Relaxed structures from a DFT study of these cases:
- a C dangling bond (backed by three Si) with added H near the interface of SiO2 on the polar faces of 4H-SiC (model 3)
- a C dangling bond (backed by three Si) near the interface of SiO2 on the polar faces of 4H-SiC (model 3)

They can include metastable forms and reference structures, such as a clean host or a free molecule. Learned potentials proposed many of the starting structures, and made any amorphous part.

A periodic cell (C91H7O62Si119, charge -1), relaxed in r2SCAN:
279
Lattice="11.0972 0 0 -0.4268 11.089 0 -0.2774 0.1456 26.3739" pbc="T T T"
C 4.115 4.499 0.6
C 3.266 7.488 0.587
C 0.03 0.056 0.745
C 8.024 0.788 0.67
C 5.025 1.527 0.695
C 1.954 2.186 0.748
C 10.121 3.016 0.721
C 7.131 3.769 0.667
C 1.145 5.223 0.733
C 5.503 9.645 0.673
C 9.281 5.971 0.764
C 6.304 6.711 0.755
C 0.323 8.174 0.781
C 8.501 8.983 0.817
C 2.409 10.409 0.838
Si 3.71 2.755 1.225
Si 9.765 1.275 1.266
Si 6.738 2.039 1.3
Si 0.713 3.506 1.319
Si 8.862 4.312 1.269
Si 5.852 4.986 1.291
Si 2.847 5.74 1.255
Si -0.18 6.44 1.302
Si 8.068 7.16 1.296
Si 5.012 7.937 1.295
Si 4.184 10.885 1.273
Si 2.011 8.654 1.365
Si 10.22 9.441 1.393
Si 7.172 10.179 1.365
Si 1.618 0.546 1.613
C 9.723 1.275 3.196
C 6.721 2.023 3.194
C 3.718 2.763 3.159
C 0.741 3.5 3.221
C 8.847 4.227 3.209
C 5.855 4.982 3.187
C 2.88 5.732 3.172
C -0.095 6.462 3.238
C 8.002 7.227 3.224
C 5.002 7.943 3.195
C 7.157 10.166 3.239
C 4.163 10.889 3.193
C 2.033 8.667 3.256
C 10.17 9.425 3.277
C 1.608 0.544 3.406
Si 6.296 0.301 3.838
Si 8.436 2.517 3.824
Si 5.435 3.259 3.807
Si 2.45 4.004 3.814
Si 10.552 4.745 3.836
Si 7.582 5.48 3.814
Si 4.58 6.215 3.818
Si 6.722 8.429 3.838
Si 3.736 9.168 3.85
Si 3.339 1.049 3.874
Si 0.303 1.797 3.893
Si 1.596 6.941 3.855
Si 9.718 7.686 3.856
Si 0.759 9.883 3.933
Si 8.874 10.652 3.861
C 6.296 0.295 5.738
C 8.432 2.508 5.735
C 5.439 3.256 5.715
C 2.458 4.001 5.727
C 10.569 4.739 5.747
C 7.574 5.475 5.727
C 4.584 6.217 5.724
C 6.714 8.43 5.743
C 3.325 1.046 5.767
C 0.316 1.788 5.781
C 1.61 6.951 5.761
C 9.716 7.695 5.763
C 3.735 9.174 5.753
C 0.757 9.9 5.813
C 8.864 10.646 5.761
Si 6.721 2.022 6.342
Si 8.86 4.243 6.343
Si 5.865 4.985 6.338
Si 1.606 0.553 6.394
Si 9.708 1.284 6.375
Si 3.738 2.775 6.359
Si 0.752 3.516 6.373
Si 2.884 5.722 6.365
Si -0.099 6.464 6.375
Si 8.004 7.2 6.355
Si 5.011 7.936 6.363
Si 2.037 8.668 6.401
Si 10.138 9.412 6.401
Si 7.151 10.148 6.362
Si 4.168 10.894 6.375
C 6.718 2.018 8.232
C 3.731 2.772 8.249
C 8.869 4.247 8.236
C 5.861 4.985 8.234
C 8.011 7.202 8.249
C 1.603 0.553 8.296
C 9.714 1.279 8.258
C 0.759 3.513 8.272
C 2.881 5.723 8.265
C -0.093 6.474 8.276
C 5.007 7.932 8.26
C 2.033 8.674 8.298
C 10.142 9.418 8.301
C 7.154 10.14 8.258
C 4.16 10.891 8.264
Si 7.154 3.753 8.831
Si 10.986 0.056 8.925
Si 8.006 0.782 8.859
Si 5.001 1.536 8.867
Si 2.038 2.282 8.913
Si 10.144 3.003 8.87
Si 4.151 4.489 8.883
Si 1.178 5.239 8.907
Si 9.297 5.978 8.875
Si 6.306 6.711 8.864
Si 3.304 7.437 8.918
Si 0.326 8.194 8.939
Si 8.44 8.914 8.915
Si 5.442 9.656 8.881
Si 2.455 10.401 8.912
C 8 0.769 10.736
C 7.159 3.755 10.7
C 6.314 6.714 10.748
C 10.98 0.064 10.843
C 4.992 1.534 10.757
C 2.042 2.288 10.828
C 10.146 2.993 10.755
C 4.143 4.489 10.782
C 1.173 5.241 10.814
C 9.315 5.983 10.768
C 3.296 7.433 10.834
C 8.452 8.905 10.836
C 5.44 9.65 10.771
C 2.452 10.406 10.813
C 0.333 8.209 10.867
Si 6.719 2.022 11.283
Si 8.877 4.247 11.31
Si 5.872 4.985 11.308
Si 1.604 0.559 11.439
Si 9.664 1.293 11.425
Si 0.736 3.516 11.411
Si 8.021 7.159 11.435
Si 5.021 7.919 11.391
Si 7.151 10.138 11.387
Si 4.168 10.891 11.39
Si 3.758 2.779 11.465
Si 2.869 5.702 11.474
Si -0.089 6.478 11.463
Si 2.046 8.697 11.492
Si 10.146 9.437 11.514
C 6.714 2.001 13.097
C 8.904 4.258 13.136
C 5.855 4.99 13.127
C 1.605 0.592 13.326
C 0.707 3.521 13.296
C 5.027 7.885 13.269
C 7.138 10.114 13.266
C 4.189 10.887 13.278
C 9.611 1.303 13.355
C 2.865 5.68 13.441
C -0.064 6.49 13.389
C 8.026 7.114 13.368
C 2.079 8.725 13.433
C 3.79 2.785 13.452
C 10.153 9.464 13.484
Si 6.321 0.338 13.775
Si 0.238 1.798 13.845
Si 6.738 8.357 13.848
Si 3.359 1.028 13.919
Si 8.282 2.658 13.863
Si 5.646 3.304 13.894
Si 10.512 4.763 13.89
Si 7.535 5.269 13.885
Si 4.632 6.143 13.868
Si 2.387 3.918 14.045
Si 1.65 6.999 14.04
Si 9.714 7.687 14.02
Si 3.853 9.165 13.966
Si 8.776 10.665 14.002
Si 0.806 9.996 14.072
C 7.163 3.732 15.114
O 6.442 0.559 15.394
O 3.423 0.851 15.545
O 0.091 1.864 15.46
O 10.212 4.828 15.523
O 4.858 5.945 15.482
H 9.7 7.653 15.504
O 6.701 8.259 15.476
O 4.222 9.15 15.602
O 8.455 10.682 15.639
O 2.048 3.638 15.682
O 1.776 7.197 15.679
O 1.017 10.245 15.721
H 7.169 3.725 16.2
Si 1.013 2.646 16.526
Si 5.544 8.751 16.499
Si 7.106 11.108 16.458
Si 2.404 0.169 16.599
Si 10.514 4.881 17.109
Si 4.717 6.048 17.08
Si 1.871 6.751 17.233
O 1.705 1.445 17.344
O 6.295 9.956 17.286
O 7.911 1.204 17.469
O -0.001 3.424 17.519
O 0.598 5.863 17.506
O 3.182 5.863 17.494
O 5.205 7.539 17.514
O 5.527 4.87 17.808
O 2.739 10.532 17.811
O 9.326 5.496 18.026
O 1.84 7.851 18.417
Si 7.613 1.666 18.969
O 7.058 3.183 19.012
Si 5.746 4.106 19.216
O 10.521 7.648 19.42
Si 2.602 10.528 19.426
Si 9.636 6.268 19.451
O 4.489 3.168 19.624
O 6.535 0.683 19.691
Si 0.923 8.218 19.72
O 9.009 1.598 19.786
O 1.173 9.83 19.83
O 3.852 9.61 19.916
O 8.186 6.68 20.008
O 3.084 0.937 20.057
O 10.435 5.169 20.35
O 6 5.215 20.358
O 5.895 7.864 20.52
Si 3.863 2.18 20.761
Si 6.795 6.551 20.814
Si 4.791 8.927 21.047
O 1.369 7.624 21.167
Si 6.29 0.599 21.308
Si 9.064 1.692 21.397
O 5.035 1.541 21.678
O 2.936 3.054 21.743
O 9.417 3.195 21.82
Si 10.368 4.496 21.823
O 5.593 10.157 21.754
O 10.133 0.66 22.012
O 7.611 1.241 21.982
O 3.819 8.125 22.045
O 2.791 5.699 22.092
Si 2.471 7.276 22.308
O 0.707 4.119 22.429
O 7.145 6.388 22.381
Si 2.305 4.249 22.628
O 9.677 5.579 22.77
O 8.718 9.652 23.26
Si 8.294 5.998 23.46
Si 9.491 11.062 23.458
O 2.009 7.612 23.855
O -0.134 11.018 24.118
O 2.715 4.177 24.203
O 8.695 7.294 24.298
O 7.789 4.859 24.443
Si 8.06 8.735 24.432
O 9.024 0.861 24.459
O 6.45 8.599 24.521
O 5.286 4.16 24.598
O 7.092 2.413 24.668
O 4.054 6.408 24.746
O 3.961 9.11 24.681
O 5.97 11.084 24.657
Si 3.918 4.826 25.112
Si 3.158 7.738 25.059
Si 7.585 0.99 25.195
Si 6.763 3.882 25.193
Si 5.391 9.661 25.195
Si 0.817 0.391 25.568
O 1.363 1.963 25.698
O 8.522 9.468 25.787
O 1.742 10.546 25.783
H 4.757 1.657 25.97
H 9.884 3.187 25.997
H 0.813 5.353 26.008
H 6.045 6.85 26.034
H 0.04 8.34 26.057

A periodic cell (C91H7O62Si119, charge +1), relaxed in r2SCAN:
279
Lattice="11.0972 0 0 -0.4268 11.089 0 -0.2774 0.1456 26.3739" pbc="T T T"
C 4.12 4.494 0.583
C 3.262 7.484 0.569
C 0.033 0.052 0.727
C 8.024 0.785 0.652
C 5.018 1.522 0.675
C 1.951 2.181 0.725
C 10.127 3.003 0.699
C 7.117 3.752 0.665
C 1.15 5.212 0.71
C 6.293 6.704 0.734
C 5.501 9.642 0.657
C 0.324 8.181 0.761
C 8.503 8.996 0.799
C 2.407 10.412 0.818
C 9.275 5.96 1.034
Si 3.709 2.75 1.214
Si 2.867 5.738 1.242
Si 9.762 1.251 1.254
Si 6.723 2.013 1.292
Si 0.72 3.493 1.316
Si 8.821 4.187 1.288
Si 5.837 4.976 1.29
Si -0.071 6.466 1.334
Si 7.979 7.24 1.317
Si 4.995 7.944 1.282
Si 4.182 10.881 1.264
Si 2.027 8.659 1.355
Si 10.222 9.45 1.391
Si 7.157 10.19 1.357
Si 1.617 0.543 1.601
C 3.715 2.76 3.143
C 9.723 1.273 3.179
C 6.717 2.018 3.181
C 0.74 3.498 3.206
C 8.851 4.246 3.209
C 5.851 4.98 3.176
C 2.878 5.728 3.155
C -0.109 6.458 3.243
C 8.01 7.215 3.227
C 4.999 7.941 3.179
C 2.033 8.668 3.241
C 7.156 10.166 3.226
C 4.161 10.888 3.18
C 10.17 9.425 3.264
C 1.607 0.543 3.39
Si 6.289 0.297 3.839
Si 8.427 2.49 3.819
Si 5.427 3.254 3.806
Si 2.454 3.999 3.813
Si 10.566 4.73 3.85
Si 7.559 5.474 3.827
Si 4.576 6.215 3.818
Si 6.701 8.445 3.837
Si 3.735 9.172 3.848
Si 3.337 1.048 3.872
Si 0.305 1.79 3.893
Si 1.621 6.949 3.855
Si 9.72 7.704 3.87
Si 0.762 9.888 3.933
Si 8.871 10.651 3.861
C 6.295 0.294 5.728
C 8.432 2.515 5.717
C 5.435 3.256 5.704
C 2.456 3.999 5.715
C 10.568 4.74 5.74
C 7.572 5.476 5.72
C 4.58 6.216 5.713
C 1.603 6.951 5.747
C 6.717 8.426 5.729
C 3.734 9.173 5.741
C 8.864 10.648 5.75
C 3.324 1.044 5.756
C 0.316 1.788 5.769
C 9.714 7.695 5.757
C 0.755 9.902 5.803
Si 6.714 2.023 6.341
Si 8.858 4.243 6.35
Si 5.856 4.982 6.342
Si 1.607 0.554 6.398
Si 9.712 1.284 6.375
Si 3.735 2.772 6.361
Si 0.755 3.511 6.378
Si 2.882 5.717 6.367
Si -0.1 6.465 6.383
Si 8.001 7.201 6.363
Si 5.005 7.934 6.364
Si 2.036 8.672 6.403
Si 10.139 9.418 6.407
Si 7.152 10.151 6.365
Si 4.166 10.894 6.377
C 9.712 1.282 8.248
C 6.718 2.02 8.22
C 3.729 2.773 8.24
C 8.868 4.249 8.227
C 5.859 4.986 8.224
C 8.009 7.203 8.243
C 5.006 7.933 8.25
C 7.153 10.14 8.248
C 1.601 0.555 8.288
C 0.757 3.514 8.263
C 2.878 5.725 8.255
C -0.095 6.475 8.27
C 2.031 8.674 8.289
C 10.141 9.419 8.293
C 4.159 10.891 8.255
Si 7.151 3.754 8.832
Si 10.986 0.058 8.928
Si 8.004 0.783 8.859
Si 4.999 1.537 8.868
Si 2.037 2.283 8.916
Si 10.143 3.004 8.872
Si 4.148 4.489 8.884
Si 1.177 5.239 8.911
Si 9.295 5.98 8.88
Si 6.303 6.712 8.866
Si 3.302 7.439 8.92
Si 0.325 8.197 8.944
Si 8.439 8.916 8.919
Si 5.441 9.657 8.883
Si 2.454 10.403 8.915
C 7.998 0.771 10.729
C 4.99 1.537 10.748
C 10.143 2.995 10.749
C 7.156 3.757 10.693
C 6.312 6.717 10.742
C 10.978 0.067 10.835
C 2.039 2.291 10.822
C 4.141 4.492 10.775
C 1.172 5.244 10.809
C 9.313 5.985 10.763
C 3.294 7.435 10.827
C 8.45 8.907 10.829
C 5.438 9.651 10.764
C 2.45 10.408 10.806
C 0.331 8.211 10.861
Si 6.717 2.024 11.283
Si 8.875 4.249 11.313
Si 5.869 4.988 11.31
Si 1.601 0.562 11.441
Si 9.662 1.295 11.428
Si 0.734 3.519 11.415
Si 8.018 7.162 11.44
Si 5.018 7.921 11.395
Si 7.149 10.14 11.39
Si 4.167 10.894 11.391
Si 3.756 2.782 11.468
Si 2.869 5.705 11.479
Si -0.091 6.481 11.468
Si 2.045 8.7 11.494
Si 10.144 9.44 11.518
C 6.712 2.005 13.091
C 8.901 4.261 13.133
C 5.852 4.993 13.124
C 1.602 0.595 13.321
C 0.704 3.525 13.294
C 5.024 7.888 13.267
C 7.136 10.117 13.262
C 4.187 10.891 13.272
C 9.609 1.306 13.351
C 3.788 2.788 13.445
C 2.864 5.683 13.438
C -0.066 6.493 13.386
C 8.023 7.118 13.366
C 2.077 8.728 13.426
C 10.151 9.467 13.478
Si 6.32 0.342 13.776
Si 0.236 1.801 13.846
Si 3.357 1.031 13.919
Si 8.279 2.66 13.863
Si 5.644 3.307 13.893
Si 10.508 4.766 13.896
Si 7.532 5.272 13.886
Si 4.632 6.146 13.876
Si 6.735 8.361 13.851
Si 2.384 3.92 14.047
Si 1.648 7.003 14.039
Si 9.712 7.691 14.021
Si 3.851 9.17 13.965
Si 8.774 10.668 14.002
Si 0.805 9.999 14.072
C 7.159 3.734 15.112
O 6.447 0.571 15.39
O 3.423 0.852 15.541
O 0.088 1.869 15.458
O 10.198 4.831 15.526
O 4.864 5.943 15.487
H 9.697 7.659 15.504
O 6.695 8.265 15.476
O 4.219 9.161 15.595
O 8.454 10.687 15.635
O 2.047 3.639 15.678
O 1.776 7.203 15.674
O 1.018 10.247 15.716
H 7.165 3.729 16.197
Si 1.013 2.647 16.529
Si 5.538 8.764 16.5
Si 7.108 11.117 16.459
Si 2.405 0.169 16.599
Si 10.508 4.883 17.114
Si 4.712 6.06 17.087
Si 1.866 6.753 17.228
O 1.707 1.445 17.342
O 6.291 9.968 17.284
O 7.918 1.213 17.47
O 0.002 3.429 17.52
O 0.585 5.877 17.498
O 3.175 5.861 17.485
O 5.188 7.557 17.515
O 5.532 4.908 17.845
O 2.741 10.528 17.808
O 9.325 5.484 18.052
O 1.839 7.852 18.413
Si 7.615 1.68 18.965
O 7.051 3.191 19.014
Si 5.747 4.119 19.237
O 10.519 7.645 19.427
Si 2.61 10.521 19.423
Si 9.638 6.266 19.467
O 4.485 3.184 19.637
O 6.549 0.686 19.695
Si 0.922 8.218 19.711
O 9.009 1.635 19.792
O 1.183 9.826 19.84
O 3.862 9.599 19.914
O 3.101 0.929 20.058
O 8.198 6.673 20.058
O 6.02 5.198 20.414
O 10.43 5.175 20.389
O 5.904 7.852 20.569
Si 3.869 2.177 20.758
Si 6.806 6.541 20.852
Si 4.793 8.928 21.053
O 1.365 7.611 21.161
Si 6.293 0.601 21.305
Si 9.06 1.701 21.398
O 5.046 1.55 21.683
O 2.933 3.037 21.752
O 5.59 10.161 21.764
O 9.419 3.193 21.873
Si 10.371 4.495 21.851
O 10.129 0.648 21.994
O 7.618 1.231 21.997
O 2.807 5.692 22.095
O 3.814 8.133 22.059
Si 2.472 7.269 22.286
O 7.169 6.394 22.438
O 0.71 4.122 22.46
Si 2.311 4.242 22.616
O 9.7 5.576 22.837
O 8.754 9.598 23.255
Si 9.5 11.035 23.423
Si 8.315 5.997 23.503
O 2.007 7.587 23.852
O -0.129 10.998 24.101
O 2.728 4.176 24.202
O 8.686 7.259 24.441
Si 8.063 8.726 24.429
O 9.031 0.811 24.451
O 6.453 8.603 24.516
O 5.311 4.168 24.587
O 7.843 4.893 24.564
O 5.956 11.096 24.648
O 7.137 2.42 24.653
O 3.953 9.115 24.676
O 4.084 6.414 24.751
Si 3.162 7.733 25.027
Si 3.931 4.828 25.084
Si 7.593 0.979 25.165
Si 6.774 3.871 25.182
Si 5.384 9.668 25.169
Si 0.818 0.388 25.538
O 1.357 1.964 25.684
O 8.511 9.478 25.786
O 1.745 10.55 25.773
H 4.751 1.648 25.95
H 9.878 3.167 25.974
H 0.829 5.351 25.984
H 6.03 6.857 26.013
H 0.053 8.339 26.037

A periodic cell (C91H7O62Si119, charge +1), relaxed in r2SCAN:
279
Lattice="11.0972 0 0 -0.4268 11.089 0 -0.2774 0.1456 26.3739" pbc="T T T"
C 4.121 4.498 0.585
C 3.264 7.491 0.572
C 0.029 0.051 0.731
C 8.022 0.787 0.656
C 5.022 1.526 0.679
C 1.956 2.174 0.721
C 10.125 3.005 0.703
C 7.124 3.759 0.663
C 1.153 5.214 0.712
C 6.295 6.71 0.735
C 5.502 9.646 0.661
C 0.325 8.179 0.759
C 8.498 8.991 0.798
C 2.41 10.42 0.815
C 9.277 5.965 0.897
Si 3.714 2.759 1.215
Si 2.861 5.741 1.245
Si 9.756 1.26 1.259
Si 6.729 2.026 1.293
Si 0.711 3.5 1.318
Si 8.833 4.229 1.29
Si 5.844 4.982 1.286
Si -0.106 6.458 1.324
Si 8.004 7.217 1.308
Si 5 7.944 1.284
Si 4.188 10.887 1.267
Si 2.016 8.656 1.357
Si 10.214 9.444 1.388
Si 7.161 10.189 1.358
Si 1.603 0.542 1.61
C 3.715 2.761 3.146
C 9.723 1.273 3.184
C 6.719 2.02 3.184
C 0.742 3.496 3.207
C 8.849 4.231 3.199
C 5.853 4.981 3.177
C 2.879 5.731 3.159
C -0.1 6.459 3.226
C 8.005 7.22 3.211
C 5.001 7.942 3.182
C 2.032 8.67 3.242
C 7.156 10.164 3.229
C 4.162 10.889 3.183
C 10.17 9.424 3.265
C 1.606 0.543 3.396
Si 6.293 0.299 3.837
Si 8.43 2.505 3.824
Si 5.431 3.257 3.804
Si 2.453 4.003 3.813
Si 10.556 4.738 3.841
Si 7.569 5.476 3.818
Si 4.578 6.216 3.817
Si 6.712 8.435 3.836
Si 3.736 9.17 3.847
Si 3.338 1.049 3.871
Si 0.3 1.793 3.894
Si 1.606 6.944 3.854
Si 9.716 7.694 3.859
Si 0.757 9.885 3.934
Si 8.87 10.651 3.861
C 6.296 0.293 5.731
C 8.432 2.51 5.723
C 5.437 3.255 5.705
C 2.458 3.999 5.718
C 10.569 4.739 5.737
C 7.574 5.474 5.718
C 4.582 6.215 5.715
C 1.607 6.951 5.748
C 6.716 8.426 5.731
C 3.735 9.172 5.743
C 3.324 1.044 5.758
C 0.316 1.787 5.773
C 9.715 7.693 5.753
C 0.756 9.9 5.806
C 8.865 10.645 5.753
Si 6.719 2.02 6.342
Si 8.86 4.242 6.346
Si 5.862 4.982 6.339
Si 1.607 0.552 6.398
Si 9.709 1.282 6.376
Si 3.738 2.772 6.36
Si 0.754 3.513 6.376
Si 2.885 5.719 6.366
Si -0.098 6.463 6.378
Si 8.004 7.198 6.359
Si 5.01 7.934 6.363
Si 2.038 8.668 6.402
Si 10.139 9.412 6.405
Si 7.152 10.147 6.364
Si 4.167 10.892 6.375
C 6.717 2.018 8.224
C 3.73 2.772 8.242
C 8.868 4.248 8.229
C 5.859 4.985 8.226
C 8.01 7.202 8.243
C 1.601 0.553 8.29
C 9.713 1.279 8.252
C 0.758 3.513 8.266
C 2.879 5.724 8.257
C -0.093 6.474 8.27
C 5.006 7.932 8.252
C 2.032 8.674 8.291
C 10.141 9.418 8.295
C 7.153 10.139 8.251
C 4.159 10.89 8.257
Si 7.154 3.752 8.832
Si 10.987 0.055 8.93
Si 8.005 0.78 8.861
Si 5.001 1.534 8.869
Si 2.038 2.281 8.917
Si 10.144 3.002 8.873
Si 4.151 4.487 8.885
Si 1.179 5.238 8.911
Si 9.297 5.978 8.879
Si 6.306 6.71 8.866
Si 3.304 7.436 8.921
Si 0.328 8.194 8.944
Si 8.441 8.913 8.919
Si 5.442 9.655 8.883
Si 2.455 10.4 8.915
C 7.998 0.769 10.732
C 7.157 3.755 10.695
C 6.314 6.715 10.744
C 10.979 0.065 10.839
C 4.989 1.536 10.751
C 2.04 2.289 10.824
C 10.144 2.993 10.752
C 4.141 4.49 10.778
C 1.172 5.243 10.811
C 9.314 5.984 10.764
C 3.294 7.433 10.83
C 8.451 8.905 10.832
C 5.438 9.649 10.767
C 2.45 10.407 10.808
C 0.332 8.21 10.864
Si 6.716 2.024 11.286
Si 8.873 4.249 11.315
Si 5.869 4.988 11.312
Si 1.601 0.561 11.444
Si 9.661 1.294 11.432
Si 0.734 3.519 11.418
Si 8.017 7.161 11.443
Si 5.017 7.92 11.397
Si 7.148 10.139 11.393
Si 4.166 10.893 11.395
Si 3.756 2.782 11.472
Si 2.868 5.704 11.482
Si -0.091 6.48 11.471
Si 2.045 8.7 11.497
Si 10.144 9.439 11.522
C 6.713 2.002 13.094
C 8.903 4.258 13.135
C 5.854 4.991 13.126
C 1.604 0.593 13.324
C 0.705 3.523 13.296
C 5.025 7.885 13.269
C 7.137 10.114 13.265
C 4.189 10.888 13.275
C 9.61 1.303 13.354
C 3.789 2.786 13.448
C 2.864 5.68 13.44
C -0.064 6.491 13.389
C 8.025 7.114 13.369
C 2.079 8.727 13.428
C 10.152 9.465 13.482
Si 6.32 0.34 13.78
Si 3.358 1.029 13.924
Si 0.236 1.8 13.851
Si 8.278 2.66 13.868
Si 5.644 3.306 13.897
Si 10.508 4.764 13.899
Si 7.532 5.27 13.891
Si 4.632 6.144 13.879
Si 6.735 8.358 13.856
Si 1.65 7.003 14.044
Si 9.713 7.689 14.027
Si 3.851 9.168 13.97
Si 8.774 10.666 14.008
Si 2.384 3.919 14.051
Si 0.805 9.999 14.077
C 7.159 3.735 15.115
O 6.449 0.568 15.393
O 3.423 0.85 15.544
O 0.087 1.87 15.462
O 10.195 4.826 15.526
O 4.863 5.941 15.488
H 9.698 7.657 15.509
O 6.696 8.26 15.479
O 4.221 9.159 15.598
O 8.454 10.683 15.639
O 2.047 3.637 15.68
O 1.782 7.206 15.676
O 1.018 10.247 15.719
H 7.164 3.727 16.201
Si 1.012 2.647 16.533
Si 5.539 8.759 16.505
Si 7.108 11.114 16.465
Si 2.406 0.168 16.604
Si 10.506 4.884 17.116
Si 4.711 6.054 17.09
Si 1.868 6.754 17.232
O 1.706 1.446 17.344
O 6.292 9.964 17.287
O 7.919 1.211 17.471
O 0.002 3.431 17.522
O 0.583 5.88 17.489
O 3.174 5.857 17.486
O 5.189 7.55 17.516
O 5.53 4.895 17.836
O 2.741 10.528 17.812
O 9.322 5.489 18.044
O 1.84 7.851 18.418
Si 7.617 1.677 18.969
O 7.054 3.189 19.012
Si 5.747 4.114 19.234
O 10.519 7.646 19.424
Si 2.607 10.524 19.428
Si 9.634 6.269 19.463
O 4.487 3.178 19.635
O 6.549 0.684 19.695
Si 0.92 8.218 19.715
O 9.012 1.628 19.791
O 1.179 9.827 19.838
O 3.859 9.605 19.917
O 8.192 6.678 20.043
O 3.094 0.932 20.06
O 6.014 5.202 20.4
O 10.43 5.174 20.376
O 5.896 7.853 20.553
Si 3.868 2.177 20.762
Si 6.8 6.545 20.841
Si 4.792 8.928 21.053
O 1.363 7.614 21.164
Si 6.295 0.599 21.307
Si 9.063 1.703 21.398
O 5.045 1.545 21.682
O 2.937 3.042 21.754
Si 10.37 4.499 21.842
O 5.594 10.158 21.763
O 9.416 3.197 21.862
O 10.135 0.657 22
O 7.619 1.231 21.995
O 2.805 5.695 22.097
O 3.814 8.135 22.059
Si 2.471 7.272 22.291
O 7.161 6.397 22.422
O 0.709 4.123 22.451
Si 2.309 4.245 22.617
O 9.695 5.583 22.816
O 8.74 9.616 23.252
Si 9.495 11.043 23.428
Si 8.31 6.001 23.486
O 2.007 7.595 23.854
O -0.132 10.998 24.106
O 2.721 4.178 24.204
O 8.686 7.27 24.403
Si 8.06 8.73 24.426
O 9.034 0.825 24.456
O 7.829 4.886 24.527
O 6.45 8.605 24.518
O 5.304 4.164 24.589
O 7.129 2.42 24.656
O 3.952 9.119 24.68
O 5.96 11.097 24.651
O 4.079 6.415 24.75
Si 3.163 7.735 25.03
Si 3.929 4.829 25.086
Si 7.592 0.984 25.17
Si 6.773 3.877 25.181
Si 5.385 9.669 25.173
Si 0.803 0.386 25.546
O 1.371 1.959 25.695
O 8.515 9.479 25.783
O 1.754 10.575 25.781
H 4.755 1.653 25.953
H 9.881 3.172 25.979
H 0.83 5.345 25.987
H 6.03 6.855 26.014
H 0.048 8.343 26.035
